Relaxed structures: Cmcm ScGe(010) on F-43m GaAs(110)

3 cells of ScGe(010) on 2 of GaAs(110), with [100] along [1-10]; the film is strained by +0.2% and −0.3% in the plane and +0.2% along its normal. The learned potential PET-MAD placed the film on the substrate, for up to three pairs of terminations. DFT then relaxed up to 6 Å on each side of the interface, with the rest of the substrate held and the rest of the film rigid, and the same atoms of each slab alone.

The interface (24 As, 24 Ga, 18 Ge and 18 Sc atoms), relaxed in r2SCAN+rVV10:
84
Lattice="3.9949 0 0 0 11.2994 0 0 0 50.4" pbc="T T F"
As 3.987 1.229 6.599
As 3.987 6.878 6.599
Ga 1.99 2.421 7.268
Ga 1.99 8.071 7.268
Ga 3.994 0.015 8.752
Ga 3.994 5.665 8.752
As 1.995 4.246 8.852
As 1.995 9.896 8.852
As 3.994 1.387 10.818
Ga 1.997 2.811 10.85
As 3.994 7.037 10.818
Ga 1.997 8.46 10.85
Ga 0 0 12.831
As 1.998 4.237 12.831
Ga 0 5.65 12.831
As 1.998 9.887 12.831
As 0 1.412 14.829
Ga 1.998 2.825 14.829
As 0 7.062 14.829
Ga 1.998 8.475 14.829
Ga 0 0 16.826
As 1.998 4.237 16.826
Ga 0 5.65 16.826
As 1.998 9.887 16.826
As 0 1.412 18.824
Ga 1.998 2.825 18.824
As 0 7.062 18.824
Ga 1.998 8.475 18.824
Ga 0 0 20.821
As 1.998 4.237 20.821
Ga 0 5.65 20.821
As 1.998 9.887 20.821
As 0 1.412 22.819
Ga 1.998 2.825 22.819
As 0 7.062 22.819
Ga 1.998 8.475 22.819
As 1.998 4.336 24.762
As 1.998 9.827 24.842
Ga 0 11.243 24.781
Ga 0 5.739 24.884
Ga 1.997 2.796 26.599
As 0 1.431 26.682
Ga 1.998 8.509 26.93
As 0 7.04 27.019
Ga 3.995 0.261 28.84
As 1.997 3.851 28.803
Ga 3.994 5.377 28.903
As 1.997 10.078 28.853
Sc 1.997 1.24 30.861
Sc 1.997 4.899 31.201
Sc 1.997 8.763 31.191
Ge 3.994 6.853 31.355
Ge 3.994 3.038 31.738
Ge 3.994 10.628 31.728
Ge 3.994 1.201 33.438
Ge 3.994 4.973 33.438
Ge 3.994 8.756 33.499
Sc 1.997 6.863 33.849
Sc 1.997 3.085 33.94
Sc 1.997 10.629 33.932
Sc 3.994 1.227 36.206
Sc 3.994 4.993 36.206
Sc 3.994 8.76 36.206
Ge 1.997 3.11 36.678
Ge 1.997 6.877 36.678
Ge 1.997 10.643 36.678
Ge 1.997 1.227 38.486
Ge 1.997 4.993 38.486
Ge 1.997 8.76 38.486
Sc 3.994 3.11 38.959
Sc 3.994 6.877 38.959
Sc 3.994 10.643 38.959
Sc 2 1.224 41.231
Sc 2 4.991 41.231
Sc 2 8.757 41.231
Ge 0.001 3.11 41.703
Ge 0.001 6.876 41.703
Ge 0.001 10.642 41.703
Ge 0.004 1.227 43.606
Ge 0.004 4.993 43.606
Ge 0.004 8.759 43.606
Sc 1.999 3.111 43.845
Sc 1.999 6.877 43.845
Sc 1.999 10.644 43.845

The strained slab of Cmcm ScGe(010) alone (18 Ge and 18 Sc atoms), relaxed in r2SCAN+rVV10:
36
Lattice="3.9949 0 0 0 11.2994 0 0 0 25.6" pbc="T T F"
Sc 1.998 1.299 6.529
Sc 1.998 5.066 6.529
Sc 1.998 8.832 6.529
Ge 0 3.182 6.749
Ge 0 6.949 6.749
Ge 0 10.715 6.749
Ge 0 1.299 8.675
Ge 0 5.065 8.675
Ge 0 8.832 8.675
Sc 1.998 3.182 9.14
Sc 1.998 6.948 9.14
Sc 1.998 10.715 9.14
Sc 3.994 1.298 11.423
Sc 3.994 5.064 11.423
Sc 3.994 8.831 11.423
Ge 1.996 3.181 11.896
Ge 1.996 6.947 11.896
Ge 1.996 10.714 11.896
Ge 1.996 1.298 13.704
Ge 1.996 5.064 13.704
Ge 1.996 8.831 13.704
Sc 3.994 3.181 14.177
Sc 3.994 6.947 14.177
Sc 3.994 10.714 14.177
Sc 1.999 1.295 16.449
Sc 1.999 5.061 16.449
Sc 1.999 8.828 16.449
Ge 0.001 3.18 16.921
Ge 0.001 6.947 16.921
Ge 0.001 10.713 16.921
Ge 0.003 1.297 18.823
Ge 0.003 5.064 18.823
Ge 0.003 8.83 18.823
Sc 1.999 3.181 19.063
Sc 1.999 6.948 19.063
Sc 1.999 10.714 19.063
